Relaxed point defects in ZnCd4O5 (I4/m)

Each is one defect in a periodic cell, named by the atoms that it adds and removes. Nearby atoms may have rearranged, and its site needn't be the most stable one. Unless it was free, the lattice is the bulk crystal's, which may come from another functional.

F in place of one O atom (Cd32FO39Zn8, charge +1), loosely relaxed in r2SCAN+rVV10:
80
Lattice="-7.2714 7.2714 0 -7.2714 -7.2714 0 -7.2714 0 9.2646" pbc="T T T"
O -7.912 -5.243 0.022
Cd -5.799 -4.353 0.003
O -10.906 -3.637 0.016
O -6.64 -2.056 0.004
Cd -11.62 -1.473 0.002
O -9.322 -0.631 0.005
O -2.027 -0.64 0.022
Zn -7.267 -0.002 0.029
O -12.517 0.637 0.023
O -5.215 0.628 0.006
Cd -2.921 1.471 0.003
O -7.9 2.052 0.005
O -10.906 3.634 0.012
Cd -8.742 4.349 0.002
O -6.631 5.243 0.022
O -10.217 -5.741 2.318
Cd -8.001 -5.051 2.32
Zn -10.907 -3.631 2.318
O -8.908 -2.968 2.32
Cd -13.812 -2.222 2.318
Cd -6.571 -2.171 2.318
O -4.303 -1.642 2.32
O -11.594 -1.534 2.319
Cd -9.439 -0.7 2.317
F -14.542 -0.001 2.264
O -7.27 -0.002 2.319
Cd -12.321 0.728 2.319
Cd -5.101 0.699 2.317
O -10.237 1.637 2.318
Cd -7.968 2.167 2.318
O -13.009 2.944 2.319
O -5.631 2.966 2.319
Zn -10.902 3.635 2.32
O -8.806 4.322 2.319
Cd -9.491 6.54 2.319
Cd -10.191 -5.801 4.633
Cd -13.059 -4.358 4.638
O -10.906 -3.638 4.622
Cd -8.755 -2.917 4.639
O -6.642 -2.058 4.632
O -13.906 -2.018 4.61
Cd -11.622 -1.474 4.634
O -16.565 -0.642 4.611
O -9.324 -0.631 4.632
Zn -7.273 -0.002 4.609
O -12.519 0.638 4.612
O -5.219 0.627 4.631
Cd -10.185 1.481 4.639
O -15.177 2.012 4.612
O -7.899 2.054 4.632
Cd -13.072 2.92 4.634
O -10.906 3.633 4.626
Cd -8.741 4.348 4.635
Cd -11.627 5.786 4.641
Zn -14.542 -0.002 4.813
Cd -12.368 -6.562 6.945
O -12.952 -4.285 6.95
O -16.129 -2.988 6.949
O -8.858 -2.99 6.95
O -11.556 -1.59 6.95
Cd -9.444 -0.714 6.945
O -14.542 -0.002 6.947
O -17.528 1.584 6.948
Cd -7.984 2.172 6.945
O -12.955 2.984 6.949
Zn -10.906 3.632 6.948
Cd -13.829 5.097 6.946
Zn -10.906 -3.639 6.95
Cd -13.83 -2.176 6.956
Cd -16.717 -0.715 6.957
O -7.271 -0.001 6.958
Cd -12.367 0.71 6.958
O -10.258 1.586 6.951
Cd -15.254 2.172 6.957
O -11.554 5.68 6.952
Zn -7.274 -0.001 9.1
Cd -16.026 -2.916 9.262
Cd -11.626 -1.484 9.262
Cd -17.457 1.481 9.262
Cd -13.058 2.914 9.262
